Relaxed structures: Fm-3m Rb2S(110) on P3221 SiO2(10-11)

3 cells of Rb2S(110) on 4 of SiO2(10-11), with [1-1-2] along [1-210]; the film is strained by +3.1% and +2.4% in the plane and −2.3% along its normal. The learned potential PET-MAD placed the film on the substrate, for up to three pairs of terminations. DFT then relaxed up to 6 Å on each side of the interface, with the rest of the substrate held and the rest of the film rigid, and the same atoms of each slab alone.

The interface (144 O, 42 Rb, 21 S and 72 Si atoms), relaxed in r2SCAN+rVV10:
279
Lattice="-9.748 0 0 0 -13.6808 0 0 0 50.4" pbc="T T F"
O -6.531 -13.539 6.825
O -1.657 -13.539 6.825
O -8.968 -6.699 6.825
O -4.094 -6.699 6.825
O -6.568 -8.196 6.971
O -1.694 -8.196 6.971
O -9.005 -1.355 6.971
O -4.131 -1.355 6.971
Si -7.606 -6.988 7.435
Si -2.732 -6.988 7.435
Si -5.169 -0.148 7.435
Si -0.295 -0.148 7.435
O -8.046 -10.364 7.557
O -3.172 -10.364 7.557
O -5.609 -3.524 7.557
O -0.735 -3.524 7.557
Si -6.868 -9.377 8.014
Si -1.994 -9.377 8.014
Si -9.306 -2.536 8.014
Si -4.431 -2.536 8.014
O -9.238 -12.634 8.169
O -4.364 -12.634 8.169
O -6.801 -5.794 8.169
O -1.927 -5.794 8.169
Si -9.078 -11.102 8.562
Si -4.204 -11.102 8.562
O -5.615 -10.239 8.579
O -0.741 -10.239 8.579
Si -6.641 -4.262 8.562
Si -1.767 -4.262 8.562
O -8.052 -3.399 8.579
O -3.178 -3.399 8.579
O -7.765 -8.199 9.013
O -2.891 -8.199 9.013
O -5.328 -1.358 9.013
O -0.454 -1.358 9.013
O -8.293 -11.072 10.011
O -3.419 -11.072 10.011
O -5.856 -4.232 10.011
O -0.982 -4.232 10.011
O -6.335 -12.984 10.382
O -1.461 -12.984 10.382
Si -8.576 -7.757 10.404
Si -3.702 -7.757 10.404
O -8.772 -6.143 10.382
O -3.898 -6.143 10.382
Si -6.139 -0.916 10.404
Si -1.265 -0.916 10.404
O -5.158 -8.42 10.605
O -0.284 -8.42 10.605
O -7.595 -1.58 10.605
O -2.721 -1.58 10.605
Si -7.229 -11.776 11.022
Si -2.355 -11.776 11.022
Si -9.666 -4.936 11.022
Si -4.792 -4.936 11.022
O -6.204 -10.635 11.6
O -1.33 -10.635 11.6
O -7.618 -8.309 11.579
O -2.744 -8.309 11.579
O -8.641 -3.795 11.6
O -3.767 -3.795 11.6
O -5.181 -1.468 11.579
O -0.307 -1.468 11.579
Si -6.179 -9.024 11.727
Si -1.305 -9.024 11.727
Si -8.616 -2.183 11.727
Si -3.742 -2.183 11.727
O -8.073 -12.416 12.237
O -3.199 -12.416 12.237
O -5.636 -5.576 12.237
O -0.762 -5.576 12.237
O -5.636 -8.64 13.195
O -0.762 -8.64 13.195
O -8.073 -1.8 13.195
O -3.199 -1.8 13.195
Si -8.616 -12.033 13.705
Si -3.742 -12.033 13.705
Si -6.179 -5.192 13.705
Si -1.305 -5.192 13.705
O -8.641 -10.421 13.832
O -3.767 -10.421 13.832
O -6.204 -3.581 13.832
O -1.33 -3.581 13.832
O -5.219 -12.647 13.9
O -0.345 -12.647 13.9
O -7.656 -5.807 13.9
O -2.782 -5.807 13.9
Si -9.575 -9.226 14.377
Si -4.701 -9.226 14.377
Si -7.138 -2.385 14.377
Si -2.264 -2.385 14.377
O -7.656 -12.645 14.854
O -2.782 -12.645 14.854
O -8.641 -8.031 14.922
O -3.767 -8.031 14.922
O -5.219 -5.804 14.854
O -0.345 -5.804 14.854
O -6.204 -1.19 14.922
O -1.33 -1.19 14.922
Si -6.179 -13.259 15.049
Si -1.305 -13.259 15.049
Si -8.616 -6.419 15.049
Si -3.742 -6.419 15.049
O -5.636 -9.812 15.559
O -0.762 -9.812 15.559
O -8.073 -2.971 15.559
O -3.199 -2.971 15.559
O -5.636 -12.876 16.517
O -0.762 -12.876 16.517
O -8.073 -6.035 16.517
O -3.199 -6.035 16.517
Si -6.179 -9.428 17.027
Si -1.305 -9.428 17.027
Si -8.616 -2.588 17.027
Si -3.742 -2.588 17.027
O -7.656 -10.043 17.222
O -2.782 -10.043 17.222
O -6.204 -7.816 17.154
O -1.33 -7.816 17.154
O -5.219 -3.202 17.222
O -0.345 -3.202 17.222
O -8.641 -0.976 17.154
O -3.767 -0.976 17.154
Si -9.575 -13.462 17.699
Si -4.701 -13.462 17.699
Si -7.138 -6.621 17.699
Si -2.264 -6.621 17.699
O -8.641 -12.267 18.244
O -3.767 -12.267 18.244
O -5.219 -10.04 18.175
O -0.345 -10.04 18.175
O -6.204 -5.426 18.244
O -1.33 -5.426 18.244
O -7.656 -3.2 18.175
O -2.782 -3.2 18.175
Si -8.616 -10.655 18.37
Si -3.742 -10.655 18.37
Si -6.179 -3.814 18.37
Si -1.305 -3.814 18.37
O -8.073 -7.207 18.88
O -3.199 -7.207 18.88
O -5.636 -0.367 18.88
O -0.762 -0.367 18.88
O -8.073 -10.271 19.838
O -3.199 -10.271 19.838
O -5.636 -3.431 19.838
O -0.762 -3.431 19.838
Si -3.725 -6.862 20.346
Si -1.325 -0.109 20.344
Si -8.569 -6.883 20.396
O -8.685 -5.276 20.437
Si -6.171 -0.006 20.382
O -5.158 -7.595 20.503
O -2.757 -0.848 20.474
O -1.483 -12.202 20.558
O -6.302 -12.076 20.563
O -3.87 -5.263 20.569
O -7.582 -0.761 20.604
O -0.208 -7.624 20.752
Si -2.374 -10.953 21.037
Si -9.637 -4.116 21.013
Si -7.244 -10.872 21.105
Si -4.837 -4.067 21.092
O -2.737 -7.507 21.428
O -0.334 -0.725 21.443
O -7.505 -7.329 21.547
O -5.116 -0.52 21.515
O -1.385 -9.822 21.586
O -8.704 -2.963 21.63
Si -6.094 -8.056 21.718
Si -8.612 -1.344 21.724
Si -3.713 -1.272 21.694
O -6.321 -9.661 21.751
Si -1.325 -8.214 21.779
O -3.935 -2.876 21.755
O -0.907 -4.835 22.043
O -3.447 -11.507 22.12
O -8.292 -11.475 22.169
O -5.871 -4.748 22.152
O -5.225 -7.55 23.125
O -2.866 -0.8 23.089
O -8.197 -0.931 23.197
O -1.132 -7.953 23.334
O -3.082 -5.4 23.418
O -0.597 -12.463 23.536
Si -1.583 -4.704 23.496
Si -8.994 -11.49 23.633
Si -4 -11.295 23.631
Si -6.519 -4.389 23.638
O -6.452 -2.807 23.721
O -5.52 -11.739 23.816
O -1.638 -3.118 23.824
Si -1.896 -13.283 24.005
O -9.382 -9.994 24.045
O -3.828 -9.727 23.995
Si -4.333 -6.211 23.991
O -7.954 -5.05 23.96
Si -7.288 -1.56 24.427
O -2.989 -12.217 24.533
Si -4.823 -8.621 24.61
Si -0.262 -8.557 24.599
O -8.762 -7.463 24.614
O -0.721 -5.413 24.647
O -5.452 -5.231 24.593
Si -2.568 -2.028 24.581
O -7.962 -12.06 24.744
O -6.178 -0.375 24.675
Si -6.381 -12.485 25.029
Si -8.921 -5.892 25.021
O -3.911 -7.315 25.096
O -1.618 -0.764 25.09
O -3.846 -2.581 25.211
O -6.058 -8.944 25.455
O -8.03 -1.998 25.706
O -0.947 -8.746 25.986
S -5.759 -12.028 26.939
Rb -8.267 -9.943 26.949
S -8.665 -5.615 27.054
Rb -2.577 -4.687 27.108
Rb -5.766 -6.89 27.306
Rb -5.536 -1.686 27.291
Rb -2.368 -12.455 27.473
Rb -9.225 -2.502 27.85
S -2.483 -1.815 28.306
Rb -1.141 -7.899 28.629
Rb -7.231 -12.324 30.048
S -0.634 -10.931 29.986
S -4.078 -6.514 29.962
Rb -7.372 -5.226 30.224
Rb -3.808 -9.794 30.304
S -7.216 -1.904 30.34
Rb -4.135 -3.158 30.533
Rb -0.636 -0.575 30.498
Rb -2.346 -12.127 32.852
S -5.569 -10.97 32.855
Rb -8.793 -9.821 32.855
Rb -5.595 -7.566 32.852
S -8.819 -6.41 32.855
Rb -2.294 -5.261 32.855
Rb -8.845 -3.006 32.852
S -2.32 -1.85 32.855
Rb -5.543 -0.701 32.855
Rb -7.22 -12.127 35.518
S -0.695 -10.97 35.52
Rb -3.919 -9.821 35.52
Rb -0.721 -7.566 35.518
S -3.945 -6.41 35.52
Rb -7.168 -5.261 35.52
Rb -3.971 -3.006 35.518
S -7.194 -1.85 35.52
Rb -0.669 -0.701 35.52
Rb -2.346 -12.127 38.184
S -5.569 -10.97 38.186
Rb -8.793 -9.821 38.186
Rb -5.595 -7.566 38.184
S -8.819 -6.41 38.186
Rb -2.294 -5.261 38.186
Rb -8.845 -3.006 38.184
S -2.32 -1.85 38.186
Rb -5.543 -0.701 38.186
Rb -7.248 -12.145 40.795
Rb -3.89 -9.802 40.798
Rb -0.749 -7.585 40.795
Rb -7.139 -5.242 40.798
Rb -3.998 -3.025 40.795
Rb -0.64 -0.682 40.798
S -0.698 -10.975 40.955
S -3.947 -6.415 40.955
S -7.196 -1.855 40.955
S -5.574 -10.972 43.306
S -8.824 -6.412 43.306
S -2.325 -1.852 43.306
Rb -2.453 -12.207 43.545
Rb -8.687 -9.747 43.548
Rb -5.702 -7.646 43.545
Rb -2.188 -5.186 43.548
Rb -8.952 -3.086 43.545
Rb -5.437 -0.626 43.548

The strained slab of Fm-3m Rb2S(110) alone (42 Rb and 21 S atoms), relaxed in r2SCAN+rVV10:
63
Lattice="-9.748 0 0 0 -13.6808 0 0 0 30.24" pbc="T T F"
Rb -2.67 -12.295 7.094
Rb -8.907 -9.836 7.09
Rb -5.919 -7.735 7.094
Rb -2.409 -5.276 7.09
Rb -9.168 -3.175 7.094
Rb -5.658 -0.716 7.09
S -5.79 -11.066 7.332
S -9.039 -6.506 7.332
S -2.541 -1.945 7.332
S -0.915 -11.062 9.683
S -4.165 -6.502 9.683
S -7.414 -1.941 9.683
Rb -7.461 -12.235 9.844
Rb -4.109 -9.893 9.84
Rb -0.962 -7.674 9.844
Rb -7.358 -5.332 9.84
Rb -4.212 -3.114 9.844
Rb -0.86 -0.772 9.84
Rb -2.563 -12.216 12.455
S -5.787 -11.059 12.457
Rb -9.01 -9.91 12.457
Rb -5.813 -7.655 12.455
S -9.036 -6.499 12.457
Rb -2.512 -5.35 12.457
Rb -9.062 -3.095 12.455
S -2.537 -1.939 12.457
Rb -5.761 -0.789 12.457
Rb -7.437 -12.216 15.12
S -0.913 -11.059 15.123
Rb -4.136 -9.91 15.122
Rb -0.939 -7.655 15.12
S -4.162 -6.499 15.123
Rb -7.386 -5.35 15.122
Rb -4.188 -3.095 15.12
S -7.411 -1.939 15.123
Rb -0.887 -0.789 15.122
Rb -2.563 -12.216 17.786
S -5.787 -11.059 17.788
Rb -9.01 -9.91 17.788
Rb -5.813 -7.655 17.786
S -9.036 -6.499 17.788
Rb -2.512 -5.35 17.788
Rb -9.062 -3.095 17.786
S -2.537 -1.939 17.788
Rb -5.761 -0.789 17.788
Rb -7.465 -12.234 20.398
Rb -4.107 -9.891 20.4
Rb -0.966 -7.674 20.398
Rb -7.357 -5.331 20.4
Rb -4.216 -3.114 20.398
Rb -0.858 -0.77 20.4
S -0.915 -11.064 20.557
S -4.165 -6.504 20.557
S -7.414 -1.944 20.557
S -5.792 -11.061 22.908
S -9.041 -6.501 22.908
S -2.543 -1.941 22.908
Rb -2.67 -12.295 23.147
Rb -8.904 -9.836 23.15
Rb -5.92 -7.735 23.147
Rb -2.406 -5.275 23.15
Rb -9.169 -3.175 23.147
Rb -5.655 -0.715 23.15

The interface (144 O, 42 Rb, 21 S and 72 Si atoms), relaxed in r2SCAN+rVV10:
279
Lattice="-9.748 0 0 0 -13.6808 0 0 0 53.76" pbc="T T F"
O -5.492 -11.086 7.075
O -0.618 -11.086 7.075
O -7.929 -4.245 7.075
O -3.055 -4.245 7.075
Si -6.115 -10.576 8.369
Si -1.241 -10.576 8.369
Si -8.552 -3.736 8.369
Si -3.678 -3.736 8.369
O -6.097 -8.845 8.568
O -1.223 -8.845 8.568
O -8.534 -2.004 8.568
O -3.66 -2.004 8.568
O -7.676 -10.886 8.756
O -2.802 -10.886 8.756
O -5.239 -4.046 8.756
O -0.365 -4.046 8.756
Si -6.719 -7.809 9.531
Si -1.845 -7.809 9.531
Si -9.156 -0.969 9.531
Si -4.282 -0.969 9.531
O -8.597 -13.199 9.627
O -3.723 -13.199 9.627
O -6.16 -6.359 9.627
O -1.286 -6.359 9.627
Si -8.653 -11.535 9.818
Si -3.779 -11.535 9.818
O -5.29 -11.012 9.764
O -0.416 -11.012 9.764
Si -6.216 -4.695 9.818
Si -1.342 -4.695 9.818
O -7.727 -4.172 9.764
O -2.853 -4.172 9.764
O -8.015 -8.167 10.373
O -3.141 -8.167 10.373
O -5.578 -1.326 10.373
O -0.704 -1.326 10.373
O -8.117 -11.27 11.325
O -3.243 -11.27 11.325
O -5.68 -4.429 11.325
O -0.806 -4.429 11.325
Si -8.625 -7.775 11.847
Si -3.751 -7.775 11.847
Si -6.188 -0.934 11.847
Si -1.314 -0.934 11.847
O -5.261 -8.377 11.942
O -0.387 -8.377 11.942
O -7.698 -1.536 11.942
O -2.824 -1.536 11.942
O -6.204 -13.022 11.95
O -1.33 -13.022 11.95
O -8.641 -6.181 11.95
O -3.767 -6.181 11.95
Si -7.153 -11.819 12.476
Si -2.279 -11.819 12.476
Si -9.59 -4.979 12.476
Si -4.716 -4.979 12.476
O -6.204 -10.635 13.022
O -1.33 -10.635 13.022
O -7.673 -8.429 12.962
O -2.799 -8.429 12.962
O -8.641 -3.795 13.022
O -3.767 -3.795 13.022
O -5.236 -1.588 12.962
O -0.362 -1.588 12.962
Si -6.179 -9.024 13.148
Si -1.305 -9.024 13.148
Si -8.616 -2.183 13.148
Si -3.742 -2.183 13.148
O -8.073 -12.416 13.658
O -3.199 -12.416 13.658
O -5.636 -5.576 13.658
O -0.762 -5.576 13.658
O -5.636 -8.64 14.617
O -0.762 -8.64 14.617
O -8.073 -1.8 14.617
O -3.199 -1.8 14.617
Si -8.616 -12.033 15.127
Si -3.742 -12.033 15.127
Si -6.179 -5.192 15.127
Si -1.305 -5.192 15.127
O -5.219 -12.647 15.322
O -0.345 -12.647 15.322
O -8.641 -10.421 15.253
O -3.767 -10.421 15.253
O -7.656 -5.807 15.322
O -2.782 -5.807 15.322
O -6.204 -3.581 15.253
O -1.33 -3.581 15.253
Si -9.575 -9.226 15.798
Si -4.701 -9.226 15.798
Si -7.138 -2.385 15.798
Si -2.264 -2.385 15.798
O -7.656 -12.645 16.275
O -2.782 -12.645 16.275
O -8.641 -8.031 16.343
O -3.767 -8.031 16.343
O -5.219 -5.804 16.275
O -0.345 -5.804 16.275
O -6.204 -1.19 16.343
O -1.33 -1.19 16.343
Si -6.179 -13.259 16.47
Si -1.305 -13.259 16.47
Si -8.616 -6.419 16.47
Si -3.742 -6.419 16.47
O -5.636 -9.812 16.98
O -0.762 -9.812 16.98
O -8.073 -2.971 16.98
O -3.199 -2.971 16.98
O -5.636 -12.876 17.938
O -0.762 -12.876 17.938
O -8.073 -6.035 17.938
O -3.199 -6.035 17.938
Si -6.179 -9.428 18.448
Si -1.305 -9.428 18.448
Si -8.616 -2.588 18.448
Si -3.742 -2.588 18.448
O -7.656 -10.043 18.643
O -2.782 -10.043 18.643
O -6.204 -7.816 18.575
O -1.33 -7.816 18.575
O -5.219 -3.202 18.643
O -0.345 -3.202 18.643
O -8.641 -0.976 18.575
O -3.767 -0.976 18.575
Si -9.575 -13.462 19.12
Si -4.701 -13.462 19.12
Si -7.138 -6.621 19.12
Si -2.264 -6.621 19.12
O -5.219 -10.04 19.596
O -0.345 -10.04 19.596
O -7.656 -3.2 19.596
O -2.782 -3.2 19.596
O -8.641 -12.267 19.665
O -3.767 -12.267 19.665
O -6.204 -5.426 19.665
O -1.33 -5.426 19.665
Si -8.616 -10.655 19.791
Si -3.742 -10.655 19.791
Si -6.179 -3.814 19.791
Si -1.305 -3.814 19.791
O -8.073 -7.207 20.301
O -3.199 -7.207 20.301
O -5.636 -0.367 20.301
O -0.762 -0.367 20.301
O -8.073 -10.271 21.26
O -3.199 -10.271 21.26
O -5.636 -3.431 21.26
O -0.762 -3.431 21.26
Si -6.269 -13.642 21.716
Si -1.388 -13.632 21.718
Si -8.726 -6.79 21.698
Si -3.847 -6.789 21.705
O -5.36 -7.375 21.776
O -0.496 -7.359 21.776
O -7.784 -0.539 21.807
O -2.907 -0.518 21.806
O -1.338 -12.049 21.945
O -6.234 -12.062 21.962
O -8.674 -5.217 21.97
O -3.81 -5.215 21.967
Si -7.164 -10.832 22.469
Si -2.274 -10.827 22.463
Si -9.608 -3.984 22.479
Si -4.732 -3.977 22.485
O -1.272 -9.621 22.849
O -6.146 -9.64 22.856
O -8.595 -2.79 22.878
O -3.712 -2.781 22.859
Si -6.15 -8.059 23.014
Si -1.286 -8.04 23.019
O -7.808 -7.506 23.024
Si -3.703 -1.201 23.043
O -2.932 -7.47 23.059
Si -8.579 -1.209 23.053
O -5.349 -0.62 23.083
O -0.474 -0.613 23.093
O -3.158 -11.266 23.724
O -8.087 -11.243 23.711
O -5.628 -4.388 23.747
O -0.788 -4.4 23.711
O -5.351 -7.627 24.345
O -0.477 -7.615 24.346
O -7.763 -0.79 24.379
O -2.9 -0.777 24.375
Si -8.636 -7.625 24.692
Si -3.775 -7.636 24.738
Si -6.184 -0.789 24.767
Si -1.325 -0.792 24.774
O -3.17 -9.051 25.135
O -8.067 -9.038 25.136
Si -8.396 -10.651 25.219
Si -3.493 -10.666 25.224
Si -1.067 -3.828 25.238
O -5.566 -2.194 25.172
O -0.732 -2.212 25.162
Si -5.906 -3.806 25.273
O -8.141 -6.351 25.415
O -5.05 -10.814 25.521
O -5.748 -13.255 25.624
O -0.196 -10.818 25.559
O -3.313 -6.424 25.581
O -2.608 -3.98 25.595
O -7.454 -3.917 25.631
O -0.879 -13.276 25.657
O -7.459 -11.38 26.269
O -2.577 -11.373 26.315
O -0.113 -4.574 26.254
O -4.98 -4.544 26.325
Si -5.896 -11.835 26.524
Si -8.305 -5.053 26.494
Si -1.014 -11.861 26.568
Si -3.432 -5.053 26.571
O -7.923 -5.418 27.924
O -0.575 -11.995 28.033
O -5.494 -11.939 27.997
O -2.954 -5.29 28.007
Rb -0.479 -6.679 29.183
Rb -3.248 -11.368 29.477
Rb -7.848 -11.55 29.561
Rb -3.379 -3.641 30.335
Rb -0.139 -1.039 30.348
Rb -7.004 -5.428 30.468
S -7.551 -8.586 30.564
S -3.2 -0.478 30.791
S -0.267 -4.157 30.993
Rb -5.294 -8.002 32.963
S -8.507 -13.485 33.147
Rb -8.692 -10.083 33.146
Rb -5.309 -1.054 33.057
Rb -1.963 -12.47 33.242
Rb -1.988 -5.757 33.204
S -5.213 -4.544 33.192
S -2.131 -9.119 33.252
Rb -8.337 -3.188 33.429
S -3.673 -13.622 35.843
Rb -6.896 -12.473 35.843
Rb -3.699 -10.218 35.841
S -6.922 -9.062 35.843
Rb -0.398 -7.912 35.843
Rb -6.948 -5.658 35.841
S -0.423 -4.501 35.843
Rb -3.647 -3.352 35.843
Rb -0.45 -1.097 35.841
S -8.547 -13.622 38.509
Rb -2.022 -12.473 38.509
Rb -8.573 -10.218 38.507
S -2.048 -9.062 38.509
Rb -5.272 -7.912 38.509
Rb -2.074 -5.658 38.507
S -5.297 -4.501 38.509
Rb -8.521 -3.352 38.509
Rb -5.324 -1.097 38.507
S -3.673 -13.622 41.175
Rb -6.896 -12.473 41.174
Rb -3.699 -10.218 41.172
S -6.922 -9.062 41.175
Rb -0.398 -7.912 41.174
Rb -6.948 -5.658 41.172
S -0.423 -4.501 41.175
Rb -3.647 -3.352 41.174
Rb -0.45 -1.097 41.172
Rb -1.993 -12.454 43.787
Rb -8.601 -10.237 43.784
Rb -5.243 -7.893 43.787
Rb -2.102 -5.676 43.784
Rb -8.492 -3.333 43.787
Rb -5.351 -1.116 43.784
S -8.549 -13.627 43.944
S -2.05 -9.066 43.944
S -5.3 -4.506 43.944
S -3.678 -13.624 46.294
S -6.927 -9.064 46.294
S -0.429 -4.503 46.294
Rb -6.79 -12.398 46.536
Rb -3.806 -10.298 46.533
Rb -0.292 -7.838 46.536
Rb -7.055 -5.737 46.533
Rb -3.541 -3.278 46.536
Rb -0.556 -1.177 46.533
